Crystal record: MoPd7Pt (Imm2)

MoPd7Pt was built from WPt8 (I4/mmm; itself a constructed crystal) by replacing 87.5% of the Pt by Pd in an ordered pattern, then replacing W by Mo.

We optimised the atoms and lattice with plane-wave r2SCAN in VASP, keeping the symmetry. For comparison we relaxed it with PBEsol (VASP) and the machine-learned potential PET-OMat-S.

Computing times, on virtual CPUs of a shared Intel Xeon server
Method | k-points | One run
r2SCAN (VASP) | 9×9×9 | 4.8 min on 4 CPUs
PBEsol (VASP) | 9×9×9 | 3.3 min on 2 CPUs
PET-OMat-S | n/a | under 1 s on 1 CPU
One run is the wall time to compute the 9-atom cell from scratch, at fixed geometry with those k-points, plus any analysis of its bands, orbitals and charges, which differs between methods.

The density of states is a broadened average over interpolated bands, and can be 20% or more from the value at the Fermi level itself.

The crystal is orthorhombic (Imm2). Its primitive cell in POSCAR format:
MoPd7Pt
1.0
-4.1376 4.1439 1.9624
4.1376 -4.1439 1.9624
4.1376 4.1439 -1.9624
Mo Pd Pt
1 7 1
Direct
0.9969 0 0.9969
0.338 0.3371 0.6751
0.662 0.6615 0.3235
0.338 0.6629 0.0009
0.662 0.3385 0.0005
0.0006 0.329 0.3296
0.0006 0.671 0.6716
0.3285 0 0.3285
0.6735 0 0.6735

Formation energy (eV/atom): r2SCAN gives −0.120, PBEsol gives −0.135, PET-OMat-S gives −0.138
Volume per atom (Å³): r2SCAN gives 14.95, PBEsol gives 14.56, PET-OMat-S gives 15.22
Bulk modulus (GPa): PET-OMat-S gives 189
Density of states at E_F (states/eV per atom): r2SCAN gives 0.83, PBEsol gives 0.88

It has no band gap in r2SCAN, and the states at the Fermi level are mainly Pd d.

At 0 K, PET-OMat-S finds no imaginary vibration in a supercell of 72 atoms.